Relaxed crystal structures

NiIn4C2 (P21), relaxed in r2SCAN:
{"group": "P2_1", "cell": {"a": 4.272, "b": 4.767, "c": 37.388, "beta": 91.2}, "sites": [["Ni", "2a", 0.0129, 0.0005, 0.0703], ["Ni", "2a", 0.4715, 0.0005, 0.8447], ["In", "2a", 0.0067, 0.5005, 0.0362], ["In", "2a", 0.0211, 0.5005, 0.1146], ["In", "2a", 0.036, 0.5005, 0.196], ["In", "2a", 0.0475, 0.9997, 0.2592], ["In", "2a", 0.452, 0.9996, 0.7386], ["In", "2a", 0.4647, 0.5005, 0.8076], ["In", "2a", 0.4793, 0.5005, 0.8871], ["In", "2a", 0.4946, 0.5005, 0.9709], ["C", "2a", 0.1657, -0.0142, 0.5], ["C", "2a", 0.1657, 0.4858, 0.5], ["C", "2a", 0.3343, 0.2358, 0.5], ["C", "2a", 0.3343, 0.7358, 0.5]]}

NiIn4C2 (P-3), relaxed in r2SCAN:
{"group": "P-3", "cell": {"a": 4.296, "c": 77.065}, "sites": [["Ni", "1a", 0, 0, 0], ["Ni", "2d", "1/3", "2/3", 0.0469], ["Ni", "2d", "2/3", "1/3", 0.0939], ["Ni", "2c", 0, 0, 0.1404], ["Ni", "2d", "1/3", "2/3", 0.1879], ["In", "2d", "1/3", "2/3", 0.012], ["In", "2c", 0, 0, 0.0349], ["In", "2d", "2/3", "1/3", 0.0589], ["In", "2d", "1/3", "2/3", 0.0818], ["In", "2c", 0, 0, 0.1056], ["In", "2d", "2/3", "1/3", 0.1287], ["In", "2d", "1/3", "2/3", 0.1527], ["In", "2c", 0, 0, 0.1753], ["In", "2d", "2/3", "1/3", 0.1988], ["In", "2d", "1/3", "2/3", 0.222], ["In", "2d", "2/3", "1/3", 0.2438], ["In", "2d", "1/3", "2/3", 0.2663], ["In", "2d", "2/3", "1/3", 0.2911], ["In", "2d", "1/3", "2/3", 0.3161], ["In", "2d", "2/3", "1/3", 0.3388], ["In", "2d", "1/3", "2/3", 0.361], ["In", "2d", "2/3", "1/3", 0.3825], ["In", "2d", "1/3", "2/3", 0.4058], ["C", "2c", 0, 0, 0.454], ["C", "2d", "1/3", "2/3", 0.4541], ["C", "2d", "2/3", "1/3", 0.454], ["C", "6g", 0.3333, 0.0001, 0.4541], ["C", "6g", 0.3333, 0, 0.5]]}

NiIn4C2 (P21/m), relaxed in r2SCAN:
{"group": "P2_1/m", "cell": {"a": 5.037, "b": 4.285, "c": 48.965, "beta": 93.05}, "sites": [["Ni", "2e", 0.8666, 0.25, 0.0127], ["Ni", "2e", 0.1738, 0.25, 0.0671], ["Ni", "2e", 0.9017, 0.75, 0.0937], ["Ni", "2e", 0.2076, 0.75, 0.1485], ["In", "2e", 0.3643, 0.25, 0.0142], ["In", "2e", 0.0164, 0.75, 0.04], ["In", "2e", 0.678, 0.25, 0.0665], ["In", "2e", 0.3975, 0.75, 0.0932], ["In", "2e", 0.066, 0.25, 0.1207], ["In", "2e", 0.7065, 0.75, 0.1455], ["In", "2e", 0.4156, 0.25, 0.1767], ["In", "2e", 1.029, 0.75, 0.1978], ["In", "2e", 1.1044, 0.25, 0.2413], ["In", "2e", 0.5833, 0.75, 0.2349], ["In", "2e", 0.581, 0.25, 0.2843], ["In", "2e", 1.0499, 0.75, 0.2883], ["In", "2e", 0.9414, 0.25, 0.3374], ["In", "2e", 0.4488, 0.75, 0.3363], ["In", "2e", 0.419, 0.25, 0.3856], ["In", "2e", 0.9156, 0.75, 0.3874], ["C", "4f", -0.0192, 0.0831, 0.4636], ["C", "4f", 0.4808, 0.0831, 0.4636], ["C", "4f", 0.2308, 0.5831, 0.4636], ["C", "4f", 0.7308, 0.5831, 0.4636]]}

NiIn4C2 (P-3), relaxed in r2SCAN:
{"group": "P-3", "cell": {"a": 4.312, "c": 75.448}, "sites": [["Ni", "1a", 0, 0, 0], ["Ni", "2d", "1/3", "2/3", 0.0484], ["Ni", "2d", "1/3", "2/3", 0.3004], ["Ni", "2c", 0, 0, 0.3485], ["Ni", "2d", "2/3", "1/3", 0.3954], ["In", "2d", "1/3", "2/3", 0.0123], ["In", "2c", 0, 0, 0.0353], ["In", "2d", "2/3", "1/3", 0.0589], ["In", "2d", "1/3", "2/3", 0.083], ["In", "2d", "2/3", "1/3", 0.1047], ["In", "2d", "1/3", "2/3", 0.1267], ["In", "2d", "2/3", "1/3", 0.1496], ["In", "2d", "1/3", "2/3", 0.174], ["In", "2d", "2/3", "1/3", 0.1987], ["In", "2d", "1/3", "2/3", 0.2219], ["In", "2d", "2/3", "1/3", 0.2441], ["In", "2d", "1/3", "2/3", 0.2657], ["In", "2d", "2/3", "1/3", 0.2895], ["In", "2c", 0, 0, 0.313], ["In", "2d", "1/3", "2/3", 0.3361], ["In", "2d", "2/3", "1/3", 0.3602], ["In", "2c", 0, 0, 0.384], ["In", "2d", "1/3", "2/3", 0.4069], ["C", "2c", 0, 0, 0.4531], ["C", "2d", "1/3", "2/3", 0.453], ["C", "2d", "2/3", "1/3", 0.4531], ["C", "6g", 0.3334, 0.0003, 0.4531], ["C", "6g", 0.3333, 0, 0.5]]}

NiIn4C2 (P-3), no spin, relaxed in r2SCAN:
{"group": "P-3", "cell": {"a": 4.303, "c": 76.783}, "sites": [["Ni", "1a", 0, 0, 0], ["Ni", "2d", "1/3", "2/3", 0.0475], ["Ni", "2d", "2/3", "1/3", 0.2757], ["Ni", "2c", 0, 0, 0.3235], ["Ni", "2d", "1/3", "2/3", 0.3693], ["In", "2d", "1/3", "2/3", 0.0122], ["In", "2c", 0, 0, 0.0348], ["In", "2d", "2/3", "1/3", 0.0582], ["In", "2d", "1/3", "2/3", 0.0816], ["In", "2d", "2/3", "1/3", 0.1034], ["In", "2d", "1/3", "2/3", 0.1256], ["In", "2d", "2/3", "1/3", 0.1495], ["In", "2d", "1/3", "2/3", 0.1742], ["In", "2d", "2/3", "1/3", 0.1979], ["In", "2d", "1/3", "2/3", 0.2198], ["In", "2d", "2/3", "1/3", 0.2416], ["In", "2d", "1/3", "2/3", 0.2651], ["In", "2c", 0, 0, 0.2884], ["In", "2d", "2/3", "1/3", 0.3108], ["In", "2d", "1/3", "2/3", 0.3347], ["In", "2c", 0, 0, 0.3585], ["In", "2d", "2/3", "1/3", 0.3817], ["In", "2d", "1/3", "2/3", 0.4051], ["C", "2c", 0, 0, 0.4541], ["C", "2d", "1/3", "2/3", 0.4541], ["C", "2d", "2/3", "1/3", 0.4541], ["C", "6g", 0.3333, 0.0001, 0.4541], ["C", "6g", 0.3333, 0, 0.5]]}

NiIn4C2 (P-3), no spin, relaxed in r2SCAN:
{"group": "P-3", "cell": {"a": 4.308, "c": 74.861}, "sites": [["Ni", "1a", 0, 0, 0], ["Ni", "2c", 0, 0, 0.0705], ["Ni", "2d", "2/3", "1/3", 0.1628], ["Ni", "2d", "2/3", "1/3", 0.2331], ["Ni", "2d", "1/3", "2/3", 0.3254], ["In", "2d", "1/3", "2/3", 0.0119], ["In", "2c", 0, 0, 0.0351], ["In", "2d", "2/3", "1/3", 0.0578], ["In", "2d", "1/3", "2/3", 0.0814], ["In", "2c", 0, 0, 0.1057], ["In", "2d", "2/3", "1/3", 0.1275], ["In", "2d", "1/3", "2/3", 0.1516], ["In", "2c", 0, 0, 0.175], ["In", "2d", "2/3", "1/3", 0.1979], ["In", "2d", "1/3", "2/3", 0.2206], ["In", "2c", 0, 0, 0.244], ["In", "2d", "2/3", "1/3", 0.2683], ["In", "2d", "1/3", "2/3", 0.29], ["In", "2c", 0, 0, 0.3139], ["In", "2d", "2/3", "1/3", 0.3372], ["In", "2d", "1/3", "2/3", 0.361], ["In", "2c", 0, 0, 0.3822], ["In", "2d", "2/3", "1/3", 0.4051], ["C", "2c", 0, 0, 0.4527], ["C", "2d", "1/3", "2/3", 0.4528], ["C", "2d", "2/3", "1/3", 0.4527], ["C", "6g", 0.3332, -0.0002, 0.4527], ["C", "6g", 0.3333, 0, 0.5]]}

NiIn4C2 (C2/m), relaxed in r2SCAN:
{"group": "C2/m", "cell": {"a": 12.514, "b": 4.287, "c": 50.483, "beta": 92.08}, "sites": [["Ni", "4i", 0.0632, 0, 0.041], ["Ni", "4i", 0.3944, 0, 0.1032], ["Ni", "4i", 0.7271, 0, 0.166], ["Ni", "4i", 0.0616, 0, 0.2288], ["Ni", "4i", 0.3888, 0, 0.292], ["In", "4i", 0.8891, 0, 0.0105], ["In", "4i", 0.6751, 0, 0.0302], ["In", "4i", 0.4487, 0, 0.0516], ["In", "4i", 0.2269, 0, 0.0731], ["In", "4i", 0.007, 0, 0.0923], ["In", "4i", 0.7815, 0, 0.1147], ["In", "4i", 0.5605, 0, 0.1348], ["In", "4i", 0.3398, 0, 0.1548], ["In", "4i", 0.1151, 0, 0.1775], ["In", "4i", 0.8945, 0, 0.1971], ["In", "4i", 0.675, 0, 0.2179], ["In", "4i", 0.4436, 0, 0.2388], ["In", "4i", 0.2247, 0, 0.261], ["In", "4i", -0.0027, 0, 0.2785], ["In", "4i", 0.7902, 0, 0.3072], ["In", "4i", 0.5687, 0, 0.3176], ["In", "4i", 0.3709, 0, 0.3477], ["In", "4i", 0.1348, 0, 0.3549], ["In", "4i", 0.9514, 0, 0.3889], ["In", "4i", 0.7144, 0, 0.3937], ["C", "8j", 0.0451, 0.1668, 0.4647], ["C", "8j", 0.2452, 0.1668, 0.4648], ["C", "8j", 0.4452, 0.1668, 0.4648], ["C", "8j", 0.6451, 0.1669, 0.4647], ["C", "8j", 0.8452, 0.1668, 0.4648]]}

NiIn4C2 (P-3), no spin, relaxed in r2SCAN:
{"group": "P-3", "cell": {"a": 4.287, "c": 51.695}, "sites": [["Ni", "2d", "1/3", "2/3", 0.0678], ["Ni", "2d", "2/3", "1/3", 0.141], ["Ni", "2d", "1/3", "2/3", 0.2758], ["In", "2d", "1/3", "2/3", 0.0164], ["In", "2c", 0, 0, 0.0523], ["In", "2d", "2/3", "1/3", 0.0881], ["In", "2d", "1/3", "2/3", 0.1205], ["In", "2c", 0, 0, 0.1559], ["In", "2d", "2/3", "1/3", 0.1922], ["In", "2d", "1/3", "2/3", 0.2243], ["In", "2c", 0, 0, 0.2589], ["In", "2d", "2/3", "1/3", 0.2936], ["In", "2d", "1/3", "2/3", 0.3272], ["In", "2c", 0, 0, 0.3596], ["In", "2d", "1/3", "2/3", 0.3946], ["C", "2c", 0, 0, 0.4657], ["C", "2d", "1/3", "2/3", 0.4658], ["C", "2d", "2/3", "1/3", 0.4657], ["C", "6g", 0.3333, 0.0001, 0.4658]]}

NiIn4C2 (P-3), relaxed in r2SCAN+rVV10:
{"group": "P-3", "cell": {"a": 4.289, "c": 74.294}, "sites": [["Ni", "1a", 0, 0, 0], ["Ni", "2d", "2/3", "1/3", 0.0927], ["Ni", "2c", 0, 0, 0.143], ["Ni", "2d", "2/3", "1/3", 0.2356], ["Ni", "2d", "1/3", "2/3", 0.3278], ["In", "2d", "1/3", "2/3", 0.0118], ["In", "2c", 0, 0, 0.0355], ["In", "2d", "2/3", "1/3", 0.0574], ["In", "2d", "1/3", "2/3", 0.0823], ["In", "2c", 0, 0, 0.1066], ["In", "2d", "2/3", "1/3", 0.129], ["In", "2d", "1/3", "2/3", 0.1532], ["In", "2c", 0, 0, 0.1782], ["In", "2d", "2/3", "1/3", 0.2], ["In", "2d", "1/3", "2/3", 0.2235], ["In", "2c", 0, 0, 0.2469], ["In", "2d", "2/3", "1/3", 0.2711], ["In", "2d", "1/3", "2/3", 0.2925], ["In", "2c", 0, 0, 0.3166], ["In", "2d", "2/3", "1/3", 0.3404], ["In", "2d", "1/3", "2/3", 0.3632], ["In", "2c", 0, 0, 0.3853], ["In", "2d", "1/3", "2/3", 0.4088], ["C", "2c", 0, 0, 0.4549], ["C", "2d", "1/3", "2/3", 0.4549], ["C", "2d", "2/3", "1/3", 0.4549], ["C", "6g", 0.3333, 0.0002, 0.4549], ["C", "6g", 0.3333, 0, 0.5]]}

NiIn4C2 (C2/m), relaxed in r2SCAN+rVV10:
{"group": "C2/m", "cell": {"a": 12.462, "b": 4.28, "c": 49.332, "beta": 94.27}, "sites": [["Ni", "4i", 0.0699, 0, 0.0416], ["Ni", "4i", 0.4109, 0, 0.105], ["Ni", "4i", 0.7549, 0, 0.1687], ["Ni", "4i", 0.0993, 0, 0.2326], ["Ni", "4i", 0.441, 0, 0.2956], ["In", "4i", 0.8905, 0, 0.0107], ["In", "4i", 0.6799, 0, 0.0307], ["In", "4i", 0.4567, 0, 0.0523], ["In", "4i", 0.2387, 0, 0.0743], ["In", "4i", 0.0221, 0, 0.0939], ["In", "4i", 0.8002, 0, 0.1165], ["In", "4i", 0.5829, 0, 0.1367], ["In", "4i", 0.3666, 0, 0.1578], ["In", "4i", 0.1425, 0, 0.1793], ["In", "4i", 0.9269, 0, 0.2007], ["In", "4i", 0.7085, 0, 0.2206], ["In", "4i", 0.4881, 0, 0.2433], ["In", "4i", 0.2719, 0, 0.2628], ["In", "4i", 0.0525, 0, 0.2854], ["In", "4i", 0.826, 0, 0.3055], ["In", "4i", 0.6177, 0, 0.329], ["In", "4i", 0.3887, 0, 0.3459], ["In", "4i", 0.1731, 0, 0.3717], ["In", "4i", 0.8548, 0, 0.391], ["In", "4i", 0.5487, 0, 0.398], ["C", "8j", 0.0404, 0.1667, 0.4658], ["C", "8j", 0.2404, 0.1667, 0.4656], ["C", "8j", 0.4403, 0.1668, 0.4658], ["C", "8j", 0.6404, 0.1669, 0.4657], ["C", "8j", 0.8403, 0.1669, 0.4657]]}

NiIn4C2 (Pm), relaxed in r2SCAN:
{"group": "Pm", "cell": {"a": 4.751, "b": 4.258, "c": 27.65, "beta": 90.43}, "sites": [["Ni", "1a", 0, 0, 0], ["Ni", "1a", 0.0075, 0, 0.2209], ["Ni", "1b", 0.4935, 0.5, 0.8884], ["Ni", "1b", 0.5043, 0.5, 0.1094], ["In", "1a", 0.2473, 0, 0.7364], ["In", "1a", 0.062, 0, 0.3667], ["In", "1a", 0.502, 0, 0.8339], ["In", "1a", 0.4943, 0, 0.9462], ["In", "1a", 0.5035, 0, 0.0531], ["In", "1a", 0.505, 0, 0.1659], ["In", "1a", 0.5112, 0, 0.2725], ["In", "1a", 0.8693, 0, 0.6414], ["In", "1b", 0.0033, 0.5, 0.0565], ["In", "1b", 0.0059, 0.5, 0.1633], ["In", "1b", 0.0109, 0.5, 0.2753], ["In", "1b", 0.3644, 0.5, 0.6442], ["In", "1b", 0.7582, 0.5, 0.736], ["In", "1b", 0.5554, 0.5, 0.3623], ["In", "1b", 1.0015, 0.5, 0.8363], ["In", "1b", 0.9925, 0.5, 0.9435], ["C", "2c", 0.1216, 0.1657, 0.5038], ["C", "2c", 0.3716, 0.3343, 0.5039], ["C", "2c", 0.6216, 0.1657, 0.5038], ["C", "2c", 0.8715, 0.3343, 0.5038]]}
